Relaxed structures: amorphous Ge27Sb21S39Se13

A learned potential made each cell by melting and quenching, and DFT then relaxed it at 0 K.

A cell of the glass, with its volume free (Ge26S38Sb20Se13), relaxed in r2SCAN+rVV10:
97
Lattice="13.8339 0 0 0 13.8339 0 0 0 13.8339" pbc="T T T"
Sb 8.85 5.001 0.323
S 3.18 6.672 0.44
S 10.803 6.503 0.515
Se 10.813 12.114 0.63
Se 3.873 10.32 0.703
S 0.447 11.441 1.109
Sb 8.977 0.105 1.16
Ge 1.806 2.084 1.225
S 13.394 2.168 1.206
Ge 0.502 9.172 1.39
Sb 6.487 12.389 1.411
S 2.887 0.128 1.637
S 7.134 8.28 1.686
Ge 2.866 8.464 1.825
S 6.025 1.994 1.872
S 0.078 5.909 2.246
S 9.368 3.521 2.451
S 12.386 9.063 2.465
S 2.557 3.543 2.696
Se 6.109 5.402 2.777
Ge 7.265 10.253 2.787
Ge 1.423 12.592 2.773
Sb 11.701 6.71 2.861
Ge 7.273 3.363 3.145
Sb 11.008 11.867 3.248
Ge 8.056 6.959 3.442
S 9.59 0.003 3.549
S 9.353 9.979 3.578
Ge 0.528 4.11 3.704
S 13.622 13.703 3.77
Sb 4.878 1.121 3.906
S 6.122 12.901 3.878
Ge 3.659 8.174 4.142
S 2.784 11.554 4.189
Ge 5.653 9.597 4.586
Sb 11.494 3.965 4.869
Ge 4.995 6.119 5.043
Sb 1.54 9.572 5.12
S 1.537 5.657 5.206
Se 7.022 2.313 5.274
S 6.812 7.728 5.399
Sb 0.519 1.442 5.598
S 9.425 4.915 5.927
Sb 11.585 1.614 6.203
S 3.852 2.954 6.498
S 13.187 11.693 6.512
Ge 13.348 5.463 6.726
Ge 5.871 4.108 6.774
Sb 8.654 10.377 6.799
Sb 5.418 11.188 6.769
Ge 2.502 4.603 7.005
Sb 10.834 8.576 7.384
Sb 3.01 9.815 7.531
Ge 0.411 13.384 7.611
Se 9.174 12.859 7.711
S 13.828 7.389 7.824
S 0.67 3.822 7.954
S 3.665 6.168 8.014
Ge 9.39 4.409 8.108
Ge 12.316 10.525 8.244
S 5.723 0.454 8.548
Se 6.707 9.756 8.516
S 8.713 2.384 8.754
Ge 6.437 2.66 8.835
Se 7.976 6.169 8.878
Ge 1.789 11.724 8.888
S 11.47 4.423 8.954
Ge 1.971 7.573 9.008
Ge 11.098 12.437 9.131
Se 12.609 0.421 9.191
S 2.51 1.722 9.654
Se 0.124 10.41 10.032
Ge 4.215 0.324 10.216
Sb 7.825 12.454 10.299
S 3.385 12.102 10.491
Ge 9.42 7.002 10.562
Se 10.153 9.219 10.646
S 5.776 3.408 10.898
Ge 11.124 5.291 11.013
S 1.469 5.707 11.128
S 3.613 8.6 11.216
S 10.175 12.447 11.175
S 13.33 2.827 11.357
Ge 1.492 1.767 11.615
S 7.76 0.551 11.849
Sb 5.521 1.426 12.299
Se 9.943 3.554 12.268
S 8.029 7.096 12.351
Ge 2.16 7.424 12.403
S 0.787 13.661 12.432
Sb 13.354 5.158 12.605
Se 7.041 10.684 12.648
Se 0.031 8.362 12.982
Sb 12.526 0.982 13.053
S 2.667 2.9 13.142
Sb 5.297 8.652 13.159
Sb 9.192 9.175 13.197

A cell of the glass, with its volume free (Ge28S40Sb22Se13), relaxed in r2SCAN+rVV10:
103
Lattice="14.0544 0 0 0 14.0544 0 0 0 14.0544" pbc="T T T"
Ge 11.77 2.195 0.068
Se 5.558 3.074 0.271
Ge 10.952 8.242 0.395
S 12.878 9.251 0.734
Sb 2.819 8.287 0.87
Sb 2.355 2.503 0.997
Sb 6.583 5.345 1.075
Se 8.096 11.457 1.179
S 4.679 13.464 1.221
Sb 11.947 11.469 1.476
Se 12.496 4.732 1.637
Se 11.081 0.395 1.796
S 0.27 12.091 1.795
S 7.99 0.677 2.016
S 4.505 9.755 2.04
S 0.207 1.931 2.18
Ge 6.621 12.97 2.239
Ge 6.604 2.346 2.312
S 4.354 5.921 2.38
S 9.905 8.126 2.425
Sb 0.203 6.524 2.526
Sb 7.474 9.267 2.456
Ge 3.689 0.853 2.632
Ge 2.309 4.651 2.712
S 7.796 4.121 2.844
Ge 0.362 13.938 3.034
Ge 12.03 7.672 3.73
S 1.605 8.703 3.845
Ge 11.221 1.278 4.027
S 5.184 1.887 3.95
Se 2.429 13.618 4.187
S 6.12 12.388 4.342
S 7.176 6.929 4.42
Sb 3.919 9.371 4.436
Ge 4.853 6.733 4.503
S 12.238 9.782 4.641
Ge 7.697 10.798 4.728
S 12.896 13.822 4.721
S 2.487 3.809 4.775
Sb 0.44 10.648 4.859
Ge 12.119 3.51 5.062
Se 9.773 11.931 5.243
Sb 9.126 0.368 5.562
S 10.139 4.539 5.589
Ge 11.067 6.59 5.792
Sb 0.334 5.379 5.969
Ge 4.121 4.885 6.122
Ge 0.335 1.194 6.217
Ge 7.582 7.73 6.476
Se 6.561 9.863 6.694
Se 2.71 6.921 6.821
S 9.713 8.121 6.814
S 12.469 2.341 7.11
S 0.891 10.123 7.239
S 12.677 6.602 7.369
S 6.754 5.984 7.659
Sb 2.085 12.215 7.663
S 2.515 2.567 7.818
S 0.124 13.687 7.947
Sb 5.748 13.82 8.024
Sb 10.592 0.777 8.079
Sb 11.688 12 8.148
Sb 0.785 4.132 8.71
Sb 4.677 2.393 9.005
Se 9.464 10.859 9.027
Ge 2.315 6.409 9.139
S 7.803 0.443 9.183
Ge 6.056 6.431 9.738
S 5.144 12.142 9.744
Se 2.405 8.669 9.944
S 4.103 5.381 10.064
Se 6.158 8.745 10.05
S 10.438 4.094 10.41
Sb 2.148 11.937 10.543
Sb 13.425 1.726 10.583
Sb 13.226 11.49 10.659
S 9.911 7.508 10.853
S 12.972 9.059 10.936
Ge 1.829 0.535 11.106
Sb 7.316 1.705 11.301
S 6.983 5.155 11.347
Ge 9 11.212 11.301
Se 3.944 1.717 11.356
Sb 10.292 1.772 11.499
Sb 12.861 5.588 11.46
Ge 6.607 12.058 11.503
Ge 9.171 5.534 11.563
Ge 0.943 8.566 11.8
S 13.812 3.486 12.299
Ge 5.738 8.815 12.394
S 9.964 12.92 12.441
Ge 9.444 9.001 12.537
S 0.869 6.531 12.645
S 5.189 10.91 12.845
S 6.809 13.871 12.762
Ge 12.107 12.336 12.943
Ge 13.215 0.455 12.996
S 4.304 7.308 13.124
S 1.365 14.006 13.286
Se 1.767 10.145 13.367
S 7.582 8.166 13.497
S 9.429 5.021 13.721
Ge 11.541 5.911 13.85

A cell of the glass, with its volume free (Ge26S38Sb20Se13), relaxed in r2SCAN+rVV10:
97
Lattice="13.8219 0 0 0 13.8219 0 0 0 13.8219" pbc="T T T"
Se 6.114 2.949 0.133
Ge 6.024 8.095 0.162
Ge 2.497 13.681 0.265
Ge 13.097 7.59 0.578
Ge 4.604 4.593 0.922
Se 10.274 10.771 0.864
S 11.527 1.358 1.012
S 1.258 6.693 1.086
Se 8.989 7.549 1.353
Ge 10.382 3.462 1.493
S 0.483 13.299 1.465
Sb 5.02 11.569 1.575
Ge 7.015 13.375 1.698
Sb 13.703 2.026 1.926
Ge 7.889 5.38 1.876
S 6.543 9.684 1.867
S 5.557 6.341 1.98
Ge 3.379 1.457 2.083
Ge 5.827 1.661 2.116
S 2.972 3.727 2.174
Se 12.096 8.296 2.612
Se 12.33 4.521 2.705
Sb 2.258 10.008 2.954
Ge 9.691 11.264 3.135
S 9.705 2.209 3.586
S 8.223 12.905 3.56
Sb 0.957 12.42 3.823
Ge 0.247 8.562 3.924
S 11.581 12.235 3.926
S 6.072 2.839 4.044
S 8.519 5.65 4.121
S 13.313 1.485 4.329
S 0.948 6.519 4.49
Se 9.332 9.339 4.51
Sb 5.029 12.387 4.459
Sb 2.983 0.531 4.598
Ge 8.115 3.545 4.571
Sb 11.684 3.207 4.853
S 4.281 5.869 5.234
Sb 6.8 9.613 5.187
Sb 3.232 10.09 5.631
Ge 2.634 7.325 5.766
S 13.185 9.326 5.892
Sb 11.342 11.988 6.342
S 6.671 7.644 6.618
S 8.48 3.2 6.721
S 10.918 0.559 6.848
Sb 0.664 11.245 6.792
S 2.616 3.629 7.093
Sb 7.823 11.523 7.155
Ge 4.397 5.004 7.298
Se 5.933 1.11 7.622
Ge 6.434 3.449 7.67
S 1.683 7.004 7.913
Ge 12.89 7.21 7.925
Sb 12.942 1.272 8.112
Ge 7.958 7.945 8.379
Se 2.527 13.76 8.409
Se 9.539 6.162 8.465
S 8.999 9.881 8.556
S 5.823 11.681 8.615
S 12.447 9.207 9.109
S 4.18 9.044 9.204
Sb 1.56 3.373 9.327
Ge 4.385 1.064 9.4
Sb 1.769 9.702 9.429
S 11.642 2.854 9.472
Sb 3.747 6.651 9.465
S 7.147 3.479 9.834
Se 12.957 13.033 9.793
Sb 9.266 13.317 9.781
Ge 8.082 5.456 10.2
S 12.569 6.045 10.196
S 6.695 7.238 10.157
S 3.759 2.987 10.358
Ge 6.738 12.531 10.486
Ge 1.472 13.329 10.513
Ge 12.081 8.115 11.011
S 5.186 0.129 11.267
Sb 10.297 1.826 11.254
S 1.552 7.291 11.315
S 2.169 11.366 11.282
Ge 0.597 5.14 11.432
S 10.218 11.742 11.391
S 9.909 8.303 11.553
Se 6.806 10.856 12.238
Sb 1.117 1.515 12.264
Se 8.638 4.897 12.432
Sb 12.333 0.125 12.471
S 3.872 5.365 12.774
Se 13.143 9.33 12.798
Ge 8.809 11.799 13.127
Ge 9.863 6.774 13.165
Ge 2.681 7.203 13.236
S 11.938 5.887 13.484
S 3.801 9.021 13.588
S 8.34 0.082 13.749

A cell of the glass, with its volume free (Ge28S40Sb22Se13), relaxed in r2SCAN+rVV10:
103
Lattice="14.2105 0 0 0 14.2105 0 0 0 14.2105" pbc="T T T"
S 6.996 0.272 0.042
Sb 7.472 12.047 0.03
S 8.719 5.98 0.114
Se 3.14 0.168 0.207
S 3.377 4.166 0.152
S 0.148 6.239 0.298
S 10.377 9.112 0.468
S 0.269 2.651 0.701
Ge 6.525 5.841 1.122
Ge 2.406 9.749 1.087
Ge 11.736 12.385 1.323
S 6.619 3.335 1.477
Se 0.415 11.056 1.47
Ge 0.22 0.307 1.656
Sb 1.487 4.712 1.661
S 4.333 10.672 1.689
S 12.125 0.363 1.784
Se 9.255 12.532 1.957
Ge 9.984 6.272 2.101
Ge 4.981 8.454 2.226
S 10.144 3.876 2.333
Se 2.571 7.772 2.336
Sb 9.388 9.918 2.537
Ge 8.368 2.168 2.742
S 7.744 6.678 3.006
Ge 5.505 3.369 3.45
S 3.691 2.127 3.592
S 11.532 10.485 3.559
Sb 3.852 13.826 3.747
S 4.537 5.36 3.816
S 6.338 13.729 3.751
Se 0.881 0.897 4.076
S 13.223 4.377 4.165
Ge 11.085 3.766 4.371
S 5.445 8.696 4.647
Se 10.779 1.51 4.868
Se 7.345 3.116 4.877
Sb 7.034 11.669 4.945
S 12.478 7.567 5.035
Sb 6.375 6.447 5.085
Ge 11.271 9.415 5.486
Sb 13.779 13.437 5.545
S 9.111 8.767 5.734
S 2.371 10.405 5.77
Se 9.216 12.902 5.814
S 9.99 5.05 5.891
Ge 13.865 3.501 6.144
S 1.969 6.902 6.126
Ge 3.984 13.632 6.433
Ge 12.547 1.43 6.507
Sb 2.237 3.261 6.692
Ge 11.684 6.286 6.685
Ge 4.2 9.265 6.774
Sb 0.782 8.941 6.89
S 12.027 10.671 7.128
Sb 5.18 1.636 7.395
Sb 5.508 11.681 7.352
Sb 8.097 1.18 7.587
S 13.182 5.013 7.709
Sb 1.556 13.333 7.67
Ge 2.266 5.627 7.947
Ge 9.266 8.441 7.94
Sb 10.104 12.141 8.125
Se 4.636 5.528 8.415
S 11.477 1.556 8.464
S 7.844 6.831 8.479
S 11.233 7.526 8.489
S 8.662 10.315 8.942
Sb 1.398 1.685 8.991
Se 1.98 9.21 9.262
S 8.037 13.636 9.293
S 7.877 2.942 9.411
Ge 3.925 0.858 9.61
Ge 12.498 3.137 9.938
Ge 1.537 6.977 9.941
Sb 13.478 12.038 10.154
Sb 3.453 12.45 10.322
Ge 4.777 6.58 10.532
Ge 7.518 7.403 10.644
S 5.641 8.666 10.577
Sb 10.001 4.171 10.769
Se 13.605 6.965 10.904
Sb 11.378 13.966 10.905
Ge 7.67 1.196 10.98
Se 4.804 2.062 11.612
S 6.519 5.602 11.566
S 9.337 8.082 11.633
S 2.879 6.404 11.651
S 12.786 1.566 11.844
Sb 1.131 13.393 11.892
S 5.316 12.471 11.969
Se 12.635 10.512 12.264
S 9.355 2.428 12.411
S 9.045 11.817 12.4
Sb 14.006 4.936 12.46
S 11.587 4.804 12.904
Ge 5.091 0.158 13.083
S 2.141 9.586 13.052
Ge 11.132 12.462 13.088
Sb 2.213 2.363 13.185
Ge 0.589 11.174 13.301
Ge 11.431 2.489 13.7
Ge 8.339 8.358 13.745

A cell of the glass, with its volume free (Ge26S38Sb20Se13), relaxed in r2SCAN+rVV10:
97
Lattice="13.8761 0 0 0 13.8761 0 0 0 13.8761" pbc="T T T"
Se 0.776 6.893 0.007
Ge 4.552 8.92 0.097
S 10.571 7.029 0.198
Ge 3.891 3.621 0.315
Se 5.52 6.774 0.272
Sb 13.71 4.474 0.418
S 6.291 10.299 0.508
S 13.039 1.375 0.695
Sb 7.942 4.106 0.971
S 11.647 11.985 1.034
S 2.989 1.709 1.187
Ge 6.333 0.807 1.294
S 1.455 12.805 1.336
Sb 10.948 4.993 1.524
Se 8.752 1.706 1.742
Se 2.94 9.371 1.737
Ge 3.995 5.637 1.757
Ge 2.001 7.163 2.009
Sb 9.426 11.838 1.961
Ge 13.61 0.094 2.655
S 0.828 4.228 2.667
Ge 1.488 2.045 2.971
S 9.856 9.622 2.954
S 5.251 4.673 3.312
S 6.588 12.578 3.254
S 11.149 6.523 3.459
S 6.556 8.614 3.801
Sb 13.775 10.117 3.795
Se 11.594 2.923 3.964
Ge 9.395 1.748 4.24
Sb 0.436 7.251 4.226
Se 10.086 13.051 4.313
S 3.998 11.016 4.477
S 8.259 4.596 4.626
Ge 8.332 9.602 4.61
S 2.774 2.093 4.757
Ge 4.839 13.163 4.849
Ge 7.921 12.08 4.978
Ge 3.681 4.261 5.091
S 2.687 7.537 5.233
Sb 10.659 4.969 5.285
Ge 1.915 10.89 5.359
Ge 7.01 1.474 5.542
Ge 5.121 8.77 5.626
S 1.413 13.037 5.849
Sb 12.102 10.353 6.128
S 9.219 8.308 6.261
S 5.416 3.133 6.458
Ge 7.044 4.707 6.553
S 6.833 13.149 6.625
S 5.852 6.517 6.882
S 10.623 1.303 7.216
Sb 2.257 9.001 7.222
Sb 13.418 8.035 7.287
Sb 13.403 12.657 7.348
Se 6.154 10.185 7.468
S 13.685 4.397 7.645
Ge 8.439 1.898 7.677
Ge 8.202 9.289 8.006
S 8.284 4.128 8.279
Sb 3.387 1.142 8.405
Sb 11.437 4.141 8.644
Se 3.11 4.621 8.56
S 4.006 12.617 8.645
S 9.759 10.775 8.69
S 0.628 11.108 8.927
Ge 5.405 7.084 9.205
Sb 10.958 0.576 9.551
S 7.781 7.724 9.57
Sb 0.834 4.918 9.794
S 1.456 0.664 9.912
Se 8.388 0.946 9.893
Sb 10.91 6.765 9.898
Ge 2.168 12.417 9.912
Sb 0.62 7.826 10.008
S 5.093 1.792 10.09
Ge 4.403 3.885 10.417
S 11.943 2.628 10.526
S 6.057 5.308 10.664
Se 6.596 11.174 10.693
Sb 9.212 11.575 10.969
S 12.614 7.358 11.52
Se 3.756 9.239 11.734
Ge 7.29 8.787 11.8
Se 13.236 12.595 12.004
Se 2.718 3.842 12.137
Ge 2.612 11.328 12.109
Sb 9.164 6.216 12.235
S 9.453 9.55 12.284
S 9.276 3.808 12.778
Ge 6.043 11.96 12.905
S 4.037 12.89 12.934
Ge 11.478 13.747 13.348
S 7.48 13.535 13.413
Ge 1.263 0.675 13.46
S 5.978 2.864 13.629
Sb 0.466 11 13.776

A cell of the glass, with its volume free (Ge28S40Sb22Se13), relaxed in r2SCAN+rVV10:
103
Lattice="14.1036 0 0 0 14.1036 0 0 0 14.1036" pbc="T T T"
Sb 3.366 7.133 0.133
Sb 6.077 10.508 0.251
S 9.566 0.253 0.387
Sb 0.617 6.229 0.375
Ge 11.727 5.253 0.642
S 13.707 14.064 0.572
S 2.094 2.907 0.746
Se 7.241 6.587 0.725
Ge 5.186 5.346 0.879
Ge 1.199 12.588 1.146
Se 13.932 8.596 1.154
Ge 0.053 2.08 1.319
Ge 10.674 12.636 1.694
S 3.025 13.617 2.001
Ge 3.827 1.969 2.126
S 10.357 4.177 2.113
Sb 8.398 1.677 2.274
S 8.841 11.303 2.563
S 0.953 11.183 2.832
Ge 6.37 9.35 2.89
S 4.874 4.651 3.029
Se 4.017 8.423 2.962
S 6.613 0.145 3.071
Sb 0.869 5.361 3.09
S 10.506 0.508 3.191
Ge 8.505 5.228 3.329
Sb 13.146 3.136 3.652
Se 11.67 7.855 3.78
Ge 7.473 12.376 3.923
S 14.083 0.085 4.211
Ge 4.793 6.597 4.199
S 5.706 11.119 4.313
Sb 2.116 12.941 4.278
S 11.933 11.77 4.467
Se 3.279 1.75 4.661
S 8.499 3.191 4.722
Sb 0.073 7.579 4.745
Ge 10.258 6.144 5.018
Ge 10.607 13.435 5.145
S 6.691 6.725 5.262
Sb 10.535 9.865 5.288
Sb 1.372 3.267 5.498
Se 3.042 6.138 5.778
Sb 6.369 3.788 5.914
S 11.68 4.603 5.851
Se 8.539 12.787 6.04
Ge 13.683 0.111 6.401
Se 3.006 9.758 6.513
S 11.546 0.732 6.554
S 9.74 7.315 6.931
Sb 13.501 5.822 7.002
S 12.341 9.737 6.953
S 6.421 1.468 7.112
S 0.291 12.354 7.333
S 3.636 13.373 7.432
Se 0.597 1.883 7.603
Ge 3.319 7.653 7.562
S 7.747 4.674 7.821
Ge 11.782 7.735 7.795
Sb 6.898 8.777 7.815
Ge 3.716 11.325 8.138
S 4.447 4.132 8.208
Ge 8.3 2.295 8.405
S 6.002 11.164 8.55
S 1.729 6.892 8.897
S 5.066 7.601 8.929
Ge 1.651 13.616 8.886
Ge 4.912 1.77 8.962
S 9.904 13.751 9.203
Sb 2.227 4.322 9.322
Sb 10.099 11.349 9.488
Sb 0.36 9.81 9.637
Ge 6.234 4.857 9.708
S 8.26 8.344 9.764
S 11.722 8.13 9.996
S 2.423 11.291 10.002
Se 11.46 2.566 10.313
Se 6.833 2.483 10.495
Sb 11.033 5.779 10.62
Ge 12.566 11.469 10.731
S 13.217 13.577 10.731
Ge 6.204 11.27 10.892
Ge 11.025 0.261 11.177
S 13.397 5.41 11.241
Se 4.903 13.245 11.319
S 1.018 2.202 11.391
Ge 13.228 3.22 11.709
S 0.875 8.571 11.691
Ge 8.585 11.558 11.668
Se 3.233 5.807 11.904
Ge 7.334 8.021 11.902
Sb 4.913 9.226 12.024
Sb 3.375 3.264 12.13
Sb 8.228 14.095 12.424
Ge 7.801 5.597 12.598
S 10.208 6.212 12.904
S 12.239 10.751 12.87
Ge 0.141 9.897 13.305
S 1.779 11.458 13.42
Sb 8.711 9.73 13.54
Sb 5.751 13.404 13.778
S 12.527 2.982 13.902
S 5.48 3.46 13.89
